Relaxed surfaces of AgZn2InTe4 (I-4)

Miller indices refer to the conventional cell with roughly a = 6.3 Å, c = 12.5 Å. A slab's termination, or an adsorbate's site, needn't be the most stable one. Unless it was free, the lattice is the bulk crystal's, which may come from another functional.

A (102) slab (5 Ag, 5 In, 20 Te and 10 Zn atoms), relaxed in r2SCAN+rVV10 with the first 8 atoms held:
40
Lattice="6.2666 0 0 0 17.6804 0 0 0 23.4147" pbc="T T F"
Te 4.683 2.296 11.62
Zn 0 4.398 11.687
Te 4.824 6.6 11.655
Zn 0 8.818 11.687
Ag 0 13.238 11.687
Te 4.576 15.416 11.679
In 0 17.658 11.687
Te 4.717 10.96 11.795
Te 4.749 6.801 6.796
Te 4.349 2.267 7.111
Te 4.532 15.344 7.104
Te 4.675 11.034 7.187
Ag 5.71 0.01 7.818
In 5.737 4.482 7.885
Zn 5.872 8.845 7.863
Zn 5.804 13.298 7.894
Ag 3.437 6.55 9.227
Zn 3.264 15.524 9.337
Zn 3.127 2.142 9.431
Te 1.659 17.64 9.418
Te 1.544 8.682 9.533
In 3.073 11.038 9.496
Te 1.592 13.397 9.452
Te 1.642 4.398 9.599
Te 1.806 13.217 13.795
Te 1.487 4.264 13.858
In 3.107 6.575 13.939
Te 1.533 8.904 13.85
Zn 3.105 15.539 13.893
Te 1.637 0.036 13.963
Zn 3.213 10.914 13.99
Ag 3.468 2.241 14.146
In 5.833 13.253 15.36
Zn 5.859 0.103 15.534
Zn 5.764 4.285 15.546
Ag 5.711 8.695 15.582
Te 4.561 15.587 16.118
Te 4.487 6.398 16.329
Te 4.497 11.052 16.262
Te 4.781 2.146 16.554

A (102) slab (10 Ag, 10 In, 40 Te and 20 Zn atoms), relaxed in r2SCAN+rVV10 with the first 32 atoms held:
80
Lattice="6.2666 0 0 0 35.3607 0 0 0 25.4501" pbc="T T F"
Te 1.549 8.915 11.445
Te 1.549 26.595 11.445
Ag 3.133 2.177 11.513
Te 1.443 4.354 11.505
In 3.133 6.597 11.513
Zn 3.133 11.017 11.513
Te 1.69 13.219 11.48
Zn 3.133 15.437 11.513
Ag 3.133 19.857 11.513
Te 1.443 22.035 11.505
In 3.133 24.277 11.513
Zn 3.133 28.697 11.513
Te 1.69 30.9 11.48
Zn 3.133 33.117 11.513
Te 1.584 17.579 11.62
Te 1.584 35.26 11.62
Te 4.824 2.158 13.69
Zn 0 4.376 13.723
Ag 0 8.796 13.723
Te 4.576 10.974 13.715
In 0 13.216 13.723
Te 4.683 15.534 13.655
Zn 0 17.636 13.723
Te 4.824 19.838 13.69
Zn 0 22.056 13.723
Ag 0 26.476 13.723
Te 4.576 28.654 13.715
In 0 30.896 13.723
Te 4.683 33.214 13.655
Zn 0 35.316 13.723
Te 4.717 6.518 13.83
Te 4.717 24.198 13.83
Te 0.965 2.267 8.068
Te 3.976 2.349 8.845
Te 4.548 20.019 9.014
Te 4.686 6.508 9.146
Te 4.627 24.317 9.147
Te 4.331 15.449 9.165
Te 4.385 33.257 9.165
Te 4.464 10.884 9.267
Te 4.472 28.663 9.271
Zn 5.981 4.23 9.514
In 5.875 0.191 9.604
Zn 5.76 22.104 9.845
Zn 5.754 8.784 9.875
Ag 5.716 13.205 9.917
In 5.679 17.689 9.904
Zn 5.745 26.581 9.899
Ag 5.722 31.011 9.899
Te 1.678 0.173 15.838
Te 1.654 4.285 15.784
Te 1.758 8.794 15.842
Te 1.803 26.435 15.82
Zn 3.071 6.447 15.947
Zn 3.106 11.099 15.925
Te 1.489 17.499 15.888
Te 1.541 22.109 15.869
Zn 3.113 28.755 15.919
Te 1.618 13.267 16.01
In 3.137 19.789 15.987
Zn 3.196 24.127 16.009
Te 1.6 30.914 16.04
Ag 3.296 33.252 16.081
Ag 3.457 15.459 16.173
In 3.99 2.46 16.558
Zn 0.078 34.305 17.226
Ag 5.781 4.681 17.295
In 5.772 8.8 17.386
In 5.834 26.413 17.38
Zn 5.84 13.319 17.577
Zn 5.772 17.5 17.584
Ag 5.728 21.88 17.604
Zn 5.795 30.85 17.573
Te 4.528 11.14 18.174
Te 4.508 28.703 18.194
Te 4.318 6.66 18.3
Te 4.49 24.225 18.281
Te 4.494 19.607 18.389
Te 4.718 32.972 18.505
Te 4.768 15.372 18.585

A (110) slab (3 Ag, 3 In, 12 Te and 6 Zn atoms), relaxed in r2SCAN+rVV10 with the first 8 atoms held:
24
Lattice="7.6494 0 0 -2.5156 7.2239 0 0 0 25.653" pbc="T T F"
Te -1.21 6.419 11.631
Zn 3.825 0 11.706
In -1.258 3.612 11.706
Te 3.757 2.644 11.782
Te 2.559 6.243 13.822
Ag 0 0 13.922
Zn 2.567 3.612 13.922
Te 0.08 2.754 14.022
Te 3.92 2.874 6.762
Te -1.409 6.396 7.199
Zn 6.047 3.858 7.846
In 3.478 0.45 7.99
Ag 2.817 3.349 9.277
Te 0.053 2.645 9.386
Zn 5.105 7.21 9.489
Te 2.653 6.226 9.613
Te 3.934 2.775 15.974
Te -1.312 6.227 16.182
In 1.319 7.196 16.224
Zn -1.182 3.568 16.298
Ag 2.159 3.855 17.725
Zn 7.272 0.313 17.778
Te -0.172 2.734 18.496
Te 2.56 6.428 18.545

A (103) slab (3 Ag, 3 In, 12 Te and 6 Zn atoms), relaxed in r2SCAN+rVV10 with the first 10 atoms held:
24
Lattice="6.2666 0 0 -3.1333 11.2799 0 0 0 24.3731" pbc="T T F"
Ag 3.133 0.836 10.245
Te 1.443 2.973 10.664
In 3.133 5.17 11.111
Te 1.549 7.456 11.499
Zn 3.133 9.504 11.977
Te 4.824 0.39 12.377
Zn 0 2.559 12.843
Te 4.717 4.639 13.368
Ag 0 6.893 13.709
Te -1.69 9.03 14.128
Te 1.282 8.14 7.101
Te 4.567 1.417 7.853
In 2.517 10.209 8.268
Te 4.593 5.618 8.78
Zn -0.526 3.338 9.033
Zn 0.005 7.626 9.273
Te -1.535 9.825 9.928
In 0.01 11.246 14.588
Te 1.609 2.327 14.951
Zn 2.727 4.73 14.968
Zn 2.554 8.7 15.746
Te 1.422 6.458 16.173
Ag -0.205 1.055 16.337
Te 1.184 10.529 17.025
